Relaxed structures from a DFT study of a Ga dangling bond (backed by two As and one O) near the interface of Al2O3 on cation-terminated In0.5Ga0.5As(001)

They can include metastable forms and reference structures, such as a clean host or a free molecule. Learned potentials proposed many of the starting structures, and made any amorphous part.

A reaction's end (Al58As48Ga28H3In28O98, net moment 1 μB), relaxed in r2SCAN:
263
Lattice="11.849 0 0 0 11.7451 0 0.4268 0.5867 31.418" pbc="T T T"
In 0.44 0.11 0.026
Ga 9.164 3.113 0.087
O 7.921 10.606 0.112
In 11.39 6.61 0.298
In 6.176 0.043 0.465
Ga 2.328 3.641 0.771
Ga 2.915 9.178 0.87
Ga 8.972 9.277 0.886
As 4.297 4.921 1.492
As 7.647 1.845 1.649
As 10.218 4.728 1.699
As 7.473 7.543 1.775
As 1.566 1.638 1.892
As 1.494 7.521 1.851
As 10.538 10.82 1.891
As 4.416 10.667 2.01
In 5.882 3.358 2.993
Ga 8.98 0.389 3.226
In 11.801 3.249 3.236
Ga 2.964 6.097 3.249
Ga 8.827 6.144 3.249
In 5.982 9.019 3.333
In 0.051 9.166 3.342
Ga 3.025 0.382 3.43
As 4.462 1.88 4.705
As 1.61 4.66 4.726
As 7.479 4.664 4.679
As 4.292 7.611 4.732
As 10.268 7.614 4.694
As 7.611 10.593 4.672
As 10.247 1.827 4.771
As 1.679 10.583 4.809
In 6.009 0.312 6.148
In 11.88 0.33 6.197
Ga 3.022 3.247 6.188
Ga 8.866 3.264 6.2
In 5.944 6.167 6.172
In 11.881 6.179 6.178
Ga 3.013 9.1 6.243
Ga 8.934 9.11 6.155
As 10.274 4.71 7.645
As 7.558 7.652 7.628
As 4.404 10.593 7.642
As 10.291 10.57 7.639
As 1.66 1.781 7.653
As 7.562 1.766 7.679
As 4.369 4.705 7.664
As 1.632 7.634 7.671
Ga 3.023 0.3 9.104
Ga 8.946 0.29 9.115
In 5.971 3.247 9.137
In 11.889 3.242 9.113
Ga 3.01 6.168 9.112
Ga 8.931 6.189 9.095
In 5.976 9.115 9.122
In 11.877 9.109 9.123
As 10.32 1.746 10.59
As 4.378 1.764 10.585
As 1.633 4.73 10.575
As 7.59 4.73 10.58
As 4.393 7.605 10.579
As 10.306 7.612 10.592
As 1.638 10.584 10.564
As 7.591 10.565 10.587
In 6.029 0.332 12.04
Ga 3.003 3.256 12.003
Ga 8.969 3.26 12.021
Ga 2.984 9.069 11.977
Ga 8.938 9.069 12.041
In 11.913 0.284 12.087
In 6.017 6.182 12.091
In 11.912 6.173 12.1
As 4.379 10.528 13.363
As 1.638 1.846 13.493
As 7.617 1.839 13.499
As 4.391 4.679 13.492
As 10.296 10.508 13.508
As 10.343 4.663 13.56
As 7.637 7.615 13.59
As 1.651 7.672 13.558
Ga 3.061 0.297 14.747
Ga 8.983 0.323 14.896
Ga 3.04 6.147 14.936
In 5.974 9.168 14.903
In 5.955 3.221 15.01
In 11.923 3.243 15.117
Ga 9.004 6.088 15.072
In 11.795 9.017 15.073
As 1.605 10.721 16.208
As 4.501 1.481 16.325
As 7.463 10.783 16.311
As 4.495 7.582 16.379
As 10.371 1.6 16.503
As 7.636 4.559 16.529
As 1.772 4.73 16.493
As 10.379 7.452 16.686
Ga 2.902 9.075 17.402
Ga 8.766 9.13 17.496
Ga 3.085 2.925 17.617
In 6.416 6.467 17.789
In 0.434 0.499 18.02
Ga 8.885 2.844 18.002
O 1.538 8.016 18.149
In 6.102 0.409 18.275
In 0.5 6.205 18.307
O 7.386 8.182 18.386
O 1.643 2.133 18.574
O 7.879 1.503 18.918
O 4.362 3.339 18.931
H 9.647 3.741 19.014
O 2.833 10.036 19.086
O 8.774 10.174 19.125
O 3.411 6.033 19.504
O 4.358 0.708 19.586
Al 1.383 8.995 19.59
O 5.752 10.257 19.676
O 0.774 4.634 19.759
Al 4.617 4.844 19.775
O 6.106 5.839 19.784
Al 7.246 9.31 19.761
O 11.53 9.339 19.833
O 11.701 11.763 19.954
Al 1.192 2.964 20.061
Al 10.228 10.647 20.124
Al 4.071 10.793 20.138
O 11.835 6.965 20.469
Al 4.413 2.252 20.561
Al 8.061 1.473 20.736
O 11.506 2.505 20.799
O 6.318 2.2 20.885
O 2.309 8.324 20.945
Al 3.15 6.821 20.991
O 9.623 0.493 21.11
O 2.642 2.934 21.08
Al 0.518 5.519 21.244
O 7.243 8.215 21.191
Al 11.05 8.347 21.335
O 4.802 4.026 21.361
Al 6.248 6.717 21.353
O 9.635 9.554 21.419
O 8.613 3.097 21.488
Al 11.469 0.852 21.63
O 3.241 10.615 21.797
Al 10.343 3.289 21.925
Al 6.756 3.686 21.893
O 7.39 11.916 21.901
O 2.181 5.666 21.989
O 4.603 6.934 21.985
O 4.351 1.2 22.154
O 11.019 4.907 22.222
O 6.981 5.435 22.341
O 1.301 0.919 22.372
Al 3.124 4.079 22.427
O 9.945 7.391 22.465
Al 8.54 8.551 22.491
O 0.386 9.051 22.519
Al 2.204 9.246 22.47
Al 6.033 1.084 22.587
Al 9.026 11.477 22.793
Al 2.925 12.106 22.802
O 10.909 11.439 23.033
O 11.064 2.304 23.221
O 6.568 2.691 23.343
Al 10.343 6.026 23.478
O 1.658 3.743 23.599
O 2.927 8.092 23.634
O 4.212 4.743 23.69
O 8.589 9.955 23.67
Al 1.099 2.054 23.774
Al 3.855 6.552 23.796
O 7.649 7.671 23.823
Al 11.853 10.218 23.817
O 8.878 1.16 23.931
Al 7.345 5.967 24.024
O 1.837 10.324 24.07
O 9.014 5.151 24.204
O 2.854 1.286 24.34
O 11.815 6.345 24.436
O 6.209 12.196 24.356
Al 7.372 1.768 24.585
Al 1.248 5.095 24.732
O 5.319 6.785 24.745
Al 10.371 1.647 24.865
Al 8.214 8.918 25.092
Al 2.447 8.972 25.1
O 12.148 1.421 25.206
Al 5.096 4.666 25.239
O 6.862 4.77 25.23
O 11.066 9.529 25.23
O 2.694 5.927 25.263
O 6.389 9.524 25.38
O 9.523 7.536 25.538
Al 8.607 4.113 25.671
Al 11.457 7.749 25.7
O 10.305 3.327 25.751
Al 6.112 11.207 25.827
Al 3.748 1.457 25.861
Al 5.434 8.14 25.898
O 4.686 3.019 25.96
O 7.883 2.498 26.056
O 1.293 8.294 26.215
O 3.772 8.747 26.221
O 9.807 12.205 26.236
O 1.102 4.282 26.309
O 4.614 11.794 26.524
O 8.629 9.672 26.688
Al 10.328 10.473 26.691
Al 0.791 1.02 26.816
O 4.6 5.341 26.922
Al 2.68 5.091 27.036
Al 9.428 6.632 27.047
O 12.15 11.145 27.04
O 2.443 1.483 27.101
Al 11.476 3.647 27.074
O 11.193 6.552 27.054
O 6.62 7.456 27.072
O 8.81 5.005 27.21
O 6.988 12.023 27.18
Al 8.518 1.213 27.32
Al 2.647 8.077 27.604
Al 4.933 3.638 27.725
O 11.627 2.053 27.852
O 1.961 6.434 27.996
Al 7.652 8.811 28.029
Al 5.673 6.309 28.136
O 3.181 3.794 28.231
O 10.853 9.437 28.213
Al 5.459 12.058 28.345
O 4.21 7.539 28.41
O 6.069 9.698 28.438
O 4.965 2.068 28.484
O 8.955 2.595 28.474
O 6.372 4.562 28.451
Al 12.146 6.197 28.464
O 8.9 7.441 28.455
Al 0.398 10.401 28.607
Al 3.123 1.925 28.73
Al 8.135 4.15 28.655
O 11.811 4.474 28.68
O 1.992 9.505 28.692
O 9.275 11.989 28.779
O 3.745 11.876 29.123
Al 10.55 1.43 29.171
Al 5.226 8.539 29.448
Al 10.009 8.461 29.462
O 8.447 9.473 29.515
O 6.243 7.097 29.729
O 11.457 7.179 29.69
O 11.785 11.781 29.676
Al 3.053 10.458 29.765
Al 8.11 11.137 29.777
O 6.558 12.015 29.824
O 1.837 2.163 29.963
Al 0.687 3.517 30.016
O 8.566 4.679 30.293
O 10.964 2.632 30.564
H 5.199 2.676 30.604
O 4.198 9.363 30.599
O 1.395 4.721 31.095
O 10.437 8.802 31.195
O 2.159 10.799 31.241
H 5.151 2.929 31.313
In 7.14 6.135 31.365

A reaction's end (Al58As48Ga28H3In28O98, net moment 1 μB), relaxed in r2SCAN:
263
Lattice="11.849 0 0 0 11.7451 0 0.4268 0.5867 31.418" pbc="T T T"
In 6.567 5.66 0.024
In 0.458 0.116 0.095
Ga 9.078 3.127 0.138
Ga 2.502 3.479 0.125
O 7.922 10.588 0.129
In 11.459 6.504 0.247
In 6.175 0.025 0.499
Ga 2.913 9.161 0.866
Ga 9.015 9.264 0.857
As 4.445 4.719 1.474
As 7.688 1.773 1.706
As 10.243 4.699 1.702
As 1.722 1.704 1.789
As 1.568 7.431 1.815
As 7.563 7.484 1.767
As 10.578 10.763 1.91
As 4.431 10.618 2.022
In 0.066 3.205 3.138
In 5.97 3.271 3.089
Ga 3.157 6.067 3.175
Ga 9.066 0.354 3.263
Ga 8.894 6.08 3.275
In 6.017 8.962 3.308
In 0.12 9.084 3.318
Ga 3.022 0.367 3.388
As 1.722 4.634 4.63
As 7.662 10.537 4.645
As 4.486 1.805 4.718
As 10.347 1.829 4.748
As 7.549 4.626 4.725
As 4.358 7.583 4.748
As 10.324 7.57 4.694
As 1.714 10.543 4.788
In 6.058 0.251 6.142
In 0.132 6.123 6.125
In 11.927 0.295 6.182
Ga 3.063 3.219 6.163
Ga 8.957 3.229 6.209
In 5.998 6.133 6.191
Ga 3.059 9.086 6.236
Ga 8.986 9.073 6.15
As 1.702 1.754 7.64
As 10.36 4.688 7.634
As 7.61 7.627 7.633
As 10.332 10.544 7.63
As 7.616 1.728 7.658
As 4.403 4.67 7.658
As 1.68 7.602 7.653
As 4.447 10.562 7.651
Ga 3.064 0.283 9.1
Ga 8.983 0.259 9.112
In 6.014 3.207 9.118
In 11.939 3.206 9.117
Ga 3.048 6.138 9.107
Ga 8.995 6.162 9.083
In 6.016 9.081 9.128
In 11.917 9.074 9.106
As 4.415 1.746 10.585
As 10.351 1.721 10.587
As 1.67 4.707 10.579
As 7.63 4.703 10.557
As 4.424 7.577 10.58
As 10.345 7.592 10.593
As 7.623 10.541 10.589
As 1.67 10.56 10.55
In 6.056 0.308 12.043
Ga 3.037 3.237 12.007
Ga 8.996 3.237 12.015
Ga 3.01 9.049 11.972
Ga 8.967 9.047 12.041
In 11.943 0.257 12.081
In 6.053 6.149 12.08
In 11.943 6.148 12.101
As 4.398 10.51 13.365
As 1.66 1.827 13.491
As 7.636 1.824 13.499
As 4.418 4.663 13.496
As 10.318 10.492 13.508
As 10.361 4.645 13.559
As 7.656 7.594 13.587
As 1.672 7.657 13.559
Ga 3.076 0.279 14.75
Ga 8.996 0.303 14.895
Ga 3.058 6.133 14.937
In 5.989 9.145 14.904
In 5.973 3.203 15.017
In 11.935 3.221 15.115
Ga 9.019 6.073 15.071
In 11.81 9.001 15.076
As 1.612 10.713 16.213
As 4.499 1.478 16.335
As 7.463 10.777 16.308
As 4.5 7.572 16.389
As 10.371 1.587 16.506
As 7.648 4.55 16.536
As 1.773 4.722 16.49
As 10.38 7.446 16.689
Ga 2.902 9.066 17.412
Ga 8.762 9.127 17.5
Ga 3.074 2.922 17.626
In 6.422 6.455 17.796
In 0.432 0.492 18.025
Ga 8.882 2.831 18.009
O 1.529 8.014 18.155
In 6.087 0.406 18.28
In 0.495 6.2 18.304
O 7.384 8.176 18.392
O 1.626 2.136 18.583
O 7.856 1.507 18.929
O 4.344 3.343 18.942
H 9.65 3.715 19.026
O 2.819 10.036 19.092
O 8.757 10.18 19.125
O 3.382 6.036 19.51
O 4.342 0.714 19.602
Al 1.362 8.998 19.591
O 5.736 10.262 19.673
O 0.744 4.64 19.765
Al 4.593 4.852 19.783
O 6.083 5.844 19.793
Al 7.231 9.312 19.758
O 11.511 9.35 19.836
O 11.676 11.776 19.96
Al 1.168 2.97 20.067
Al 10.205 10.658 20.127
Al 4.052 10.8 20.144
O 11.811 6.976 20.476
Al 4.391 2.259 20.573
Al 8.03 1.487 20.748
O 11.484 2.516 20.816
O 6.291 2.216 20.901
Al 3.119 6.827 20.995
O 2.283 8.332 20.951
O 9.594 0.506 21.117
O 2.617 2.942 21.086
O 7.217 8.226 21.195
Al 0.484 5.528 21.25
Al 11.026 8.357 21.339
O 4.772 4.039 21.373
Al 6.222 6.728 21.359
O 9.612 9.563 21.42
O 8.585 3.11 21.502
Al 11.445 0.861 21.634
O 3.216 10.629 21.802
Al 10.315 3.298 21.937
Al 6.729 3.702 21.909
O 7.362 11.935 21.92
O 2.149 5.674 21.995
O 4.574 6.942 21.987
O 4.323 1.214 22.174
O 10.982 4.92 22.231
O 1.271 0.933 22.388
Al 3.094 4.089 22.432
O 6.95 5.451 22.359
O 9.914 7.405 22.469
Al 8.514 8.568 22.496
O 0.359 9.065 22.526
Al 2.178 9.259 22.471
Al 6.003 1.099 22.609
Al 8.999 11.499 22.803
Al 2.895 12.115 22.818
O 10.882 11.457 23.038
O 11.032 2.324 23.242
O 6.538 2.708 23.36
Al 10.302 6.041 23.485
O 1.628 3.755 23.604
O 2.904 8.109 23.637
O 4.181 4.756 23.698
O 8.567 9.976 23.673
Al 1.063 2.069 23.789
Al 3.83 6.568 23.798
O 7.618 7.699 23.83
Al 11.827 10.237 23.82
O 8.848 1.174 23.948
Al 7.295 5.999 24.044
O 1.814 10.343 24.072
O 8.973 5.186 24.238
O 6.179 0.47 24.384
O 2.818 1.294 24.36
O 11.779 6.37 24.431
Al 7.344 1.785 24.604
Al 1.208 5.115 24.724
O 5.301 6.814 24.735
Al 10.33 1.672 24.886
Al 8.188 8.949 25.097
Al 2.423 8.989 25.1
O 12.11 1.456 25.232
Al 5.062 4.659 25.242
O 6.822 4.79 25.247
O 11.039 9.563 25.239
O 2.655 5.948 25.254
O 6.365 9.553 25.395
O 9.486 7.572 25.546
Al 8.554 4.143 25.705
Al 11.423 7.779 25.696
O 10.251 3.351 25.765
Al 3.71 1.467 25.881
Al 5.413 8.163 25.896
Al 6.086 11.232 25.863
O 4.652 3.027 25.975
O 7.842 2.523 26.073
O 1.264 8.32 26.215
O 3.746 8.762 26.224
O 9.767 0.499 26.269
O 1.059 4.303 26.305
O 4.584 11.816 26.558
O 8.604 9.704 26.697
Al 10.299 10.506 26.706
Al 0.752 1.048 26.839
O 4.559 5.364 26.906
Al 2.644 5.116 27.016
O 11.158 6.576 27.033
Al 9.394 6.653 27.047
O 2.405 1.506 27.123
Al 11.431 3.66 27.065
O 6.588 7.474 27.081
O 12.114 11.175 27.067
O 6.954 12.059 27.216
O 8.752 5.036 27.252
Al 8.474 1.27 27.362
Al 2.614 8.101 27.605
Al 4.888 3.669 27.734
O 11.573 2.075 27.876
O 1.931 6.452 27.984
Al 7.641 8.834 28.036
Al 5.623 6.335 28.134
O 3.137 3.825 28.218
O 10.828 9.464 28.226
Al 12.115 6.205 28.433
O 4.179 7.557 28.415
O 6.06 9.714 28.433
Al 5.428 12.104 28.376
O 4.927 2.108 28.512
O 8.83 2.652 28.538
O 6.3 4.612 28.472
O 8.878 7.461 28.46
O 11.709 4.501 28.648
Al 12.222 10.424 28.631
Al 3.079 1.971 28.748
Al 8.05 4.217 28.725
O 1.971 9.531 28.696
O 9.248 12.031 28.81
Al 10.547 1.419 29.221
O 3.703 11.922 29.155
Al 5.203 8.57 29.433
Al 10.003 8.466 29.469
O 8.437 9.488 29.526
O 6.207 7.123 29.745
O 11.435 7.178 29.662
O 11.784 11.806 29.718
Al 3.028 10.484 29.775
Al 8.089 11.148 29.794
O 6.53 12.014 29.854
O 1.767 2.245 29.959
Al 0.554 3.56 30.002
O 8.349 4.744 30.44
H 5.656 2.735 30.501
O 10.869 2.673 30.569
O 4.189 9.392 30.585
O 1.269 4.792 31.038
H 5.778 3.038 31.178
O 10.476 8.783 31.188
O 2.142 10.785 31.261

A reaction's end (Al58As48Ga28H3In28O98, net moment 1 μB), relaxed in r2SCAN under constraints:
263
Lattice="11.849 0 0 0 11.7451 0 0.4268 0.5867 31.418" pbc="T T T"
In 6.531 5.619 0.023
In 0.472 0.12 0.05
Ga 9.138 3.156 0.118
O 7.847 10.715 0.139
H 5.791 1.923 0.205
Ga 2.649 3.334 0.215
In 5.987 0.171 0.327
In 11.432 6.664 0.285
Ga 8.946 9.35 0.831
Ga 2.949 9.189 0.864
As 4.423 4.707 1.528
As 10.301 4.743 1.675
As 7.563 7.486 1.729
As 1.721 1.669 1.81
As 7.853 1.854 1.826
As 1.6 7.467 1.823
As 10.591 10.763 1.89
As 4.487 10.633 2.004
In 0.105 3.232 3.116
In 5.978 3.266 3.106
Ga 3.162 6.081 3.191
Ga 8.918 6.102 3.245
Ga 9.146 0.318 3.32
In 6.047 8.968 3.283
In 0.134 9.1 3.317
Ga 3.056 0.344 3.377
As 1.738 4.645 4.641
As 4.499 1.794 4.724
As 7.571 4.651 4.71
As 4.383 7.601 4.737
As 10.339 7.58 4.688
As 7.681 10.534 4.656
As 10.394 1.865 4.758
As 1.729 10.554 4.789
In 6.079 0.254 6.148
In 0.14 6.132 6.125
In 0.11 0.31 6.196
Ga 3.086 3.224 6.164
Ga 8.969 3.247 6.203
In 6.018 6.15 6.186
Ga 3.071 9.089 6.229
Ga 9.003 9.074 6.156
As 10.371 4.698 7.635
As 1.693 7.609 7.65
As 7.626 7.635 7.639
As 4.461 10.562 7.648
As 10.351 10.555 7.627
As 7.635 1.74 7.653
As 1.727 1.769 7.651
As 4.426 4.681 7.653
Ga 3.083 0.284 9.102
Ga 9.001 0.269 9.109
In 6.031 3.215 9.116
In 11.951 3.216 9.119
Ga 3.064 6.145 9.102
Ga 9.006 6.169 9.087
In 6.029 9.087 9.132
In 11.933 9.083 9.106
As 10.365 1.729 10.588
As 4.432 1.752 10.582
As 1.684 4.717 10.575
As 7.643 4.71 10.559
As 4.436 7.582 10.58
As 10.36 7.6 10.591
As 1.684 10.567 10.551
As 7.638 10.552 10.585
In 6.069 0.315 12.044
Ga 3.049 3.243 12.004
Ga 9.008 3.243 12.017
Ga 3.022 9.054 11.974
Ga 8.979 9.054 12.039
In 11.955 0.262 12.083
In 6.063 6.154 12.083
In 11.956 6.155 12.101
As 4.41 10.517 13.363
As 1.671 1.835 13.489
As 7.647 1.831 13.5
As 4.428 4.668 13.495
As 10.329 10.497 13.507
As 10.372 4.653 13.558
As 7.666 7.602 13.584
As 1.682 7.665 13.559
Ga 3.086 0.285 14.749
Ga 9.005 0.307 14.895
Ga 3.067 6.138 14.938
In 5.997 9.15 14.905
In 5.98 3.208 15.019
In 11.944 3.227 15.116
Ga 9.029 6.081 15.072
In 11.818 9.006 15.079
As 1.621 10.719 16.21
As 4.506 1.483 16.335
As 7.471 10.783 16.307
As 4.507 7.577 16.389
As 10.38 1.592 16.503
As 7.656 4.558 16.534
As 1.78 4.729 16.49
As 10.388 7.451 16.69
Ga 2.908 9.07 17.413
Ga 8.767 9.131 17.5
Ga 3.077 2.925 17.624
In 6.428 6.458 17.799
In 0.436 0.493 18.025
Ga 8.889 2.834 18.006
O 1.532 8.022 18.153
In 6.093 0.408 18.283
In 0.506 6.204 18.311
O 7.387 8.181 18.391
O 1.628 2.139 18.58
O 7.864 1.509 18.923
O 4.346 3.349 18.938
H 9.657 3.72 19.022
O 2.823 10.04 19.092
O 8.76 10.185 19.122
O 3.378 6.039 19.511
O 4.343 0.717 19.594
Al 1.366 9.003 19.592
O 5.74 10.267 19.671
O 0.743 4.638 19.764
Al 4.59 4.856 19.784
O 6.081 5.849 19.792
Al 7.235 9.316 19.761
O 11.513 9.35 19.834
O 11.679 11.776 19.957
Al 1.167 2.969 20.067
Al 10.208 10.658 20.128
Al 4.055 10.804 20.145
O 11.81 6.973 20.471
Al 4.393 2.263 20.568
Al 8.037 1.487 20.744
O 11.483 2.516 20.814
O 6.296 2.216 20.892
Al 3.118 6.829 20.999
O 2.283 8.335 20.951
O 9.599 0.505 21.116
O 2.618 2.942 21.083
Al 0.482 5.526 21.25
O 7.216 8.226 21.194
Al 11.026 8.354 21.337
O 4.774 4.038 21.369
Al 6.221 6.728 21.362
O 9.61 9.557 21.414
O 8.588 3.11 21.496
Al 11.443 0.861 21.635
O 3.215 10.63 21.802
Al 10.316 3.298 21.938
Al 6.731 3.701 21.906
O 7.366 11.932 21.906
O 2.146 5.673 21.994
O 4.573 6.942 21.987
O 4.327 1.214 22.16
O 10.982 4.92 22.233
O 1.27 0.932 22.38
Al 3.09 4.088 22.433
O 6.95 5.449 22.357
O 9.917 7.402 22.469
Al 8.515 8.564 22.495
O 0.357 9.061 22.523
Al 2.176 9.26 22.476
Al 6.008 1.099 22.595
Al 8.998 11.497 22.805
Al 2.897 12.123 22.805
O 10.881 11.449 23.035
O 11.029 2.319 23.24
O 6.54 2.705 23.354
Al 10.298 6.038 23.489
O 1.622 3.753 23.603
O 2.9 8.104 23.637
O 4.178 4.754 23.695
O 8.565 9.97 23.672
Al 1.063 2.063 23.789
Al 3.826 6.564 23.805
O 7.624 7.689 23.825
Al 11.821 10.228 23.823
O 8.845 1.173 23.947
Al 7.293 5.992 24.045
O 1.805 10.332 24.077
O 8.97 5.178 24.238
O 2.816 1.296 24.345
O 6.179 0.46 24.353
O 11.77 6.364 24.443
Al 7.337 1.78 24.605
Al 1.201 5.11 24.728
O 5.299 6.805 24.738
Al 10.328 1.673 24.889
Al 8.186 8.935 25.097
Al 2.416 8.98 25.104
O 12.107 1.445 25.226
Al 5.059 4.65 25.24
O 6.82 4.784 25.249
O 11.031 9.55 25.239
O 2.649 5.941 25.256
O 6.363 9.529 25.379
O 9.48 7.558 25.559
Al 8.554 4.14 25.71
Al 11.414 7.767 25.711
O 10.252 3.352 25.774
Al 6.083 11.212 25.818
Al 3.706 1.461 25.87
Al 5.41 8.149 25.909
O 4.651 3.017 25.953
O 7.843 2.52 26.072
O 1.256 8.309 26.219
O 3.74 8.748 26.226
O 9.764 0.49 26.261
O 1.046 4.302 26.306
O 4.575 11.787 26.513
O 8.598 9.693 26.698
Al 10.292 10.501 26.701
Al 0.747 1.043 26.837
O 4.552 5.346 26.906
Al 2.631 5.102 27.021
O 2.403 1.485 27.107
Al 11.429 3.664 27.086
Al 9.38 6.648 27.065
O 11.146 6.57 27.063
O 6.594 7.442 27.077
O 12.106 11.168 27.066
O 6.951 12.043 27.156
Al 8.467 1.254 27.349
O 8.746 5.027 27.266
Al 2.606 8.084 27.604
Al 4.875 3.647 27.729
O 11.559 2.067 27.866
O 1.92 6.442 27.991
Al 7.631 8.83 28.036
Al 5.619 6.31 28.128
O 3.116 3.796 28.192
O 10.815 9.455 28.219
Al 5.404 12.076 28.303
O 4.92 2.069 28.45
O 4.17 7.532 28.41
O 6.038 9.664 28.389
O 8.838 2.637 28.542
O 6.292 4.588 28.475
Al 12.108 6.208 28.465
O 8.867 7.467 28.476
Al 12.208 10.416 28.628
Al 3.086 1.945 28.742
Al 8.037 4.193 28.731
O 11.748 4.494 28.685
O 1.952 9.51 28.701
O 9.235 12.024 28.799
O 3.699 11.887 29.12
Al 10.533 1.426 29.214
Al 5.195 8.546 29.423
Al 9.985 8.484 29.471
O 8.414 9.497 29.55
O 6.191 7.096 29.748
O 11.423 7.189 29.695
O 11.74 11.778 29.723
Al 3.025 10.463 29.762
Al 8.073 11.164 29.796
O 6.49 11.935 29.753
O 1.729 2.134 29.909
Al 0.637 3.534 30.014
O 8.349 4.726 30.448
O 10.897 2.678 30.57
H 4.081 3.373 30.587
O 4.191 9.377 30.578
O 1.462 4.658 31.071
O 10.456 8.866 31.181
O 2.158 10.786 31.258
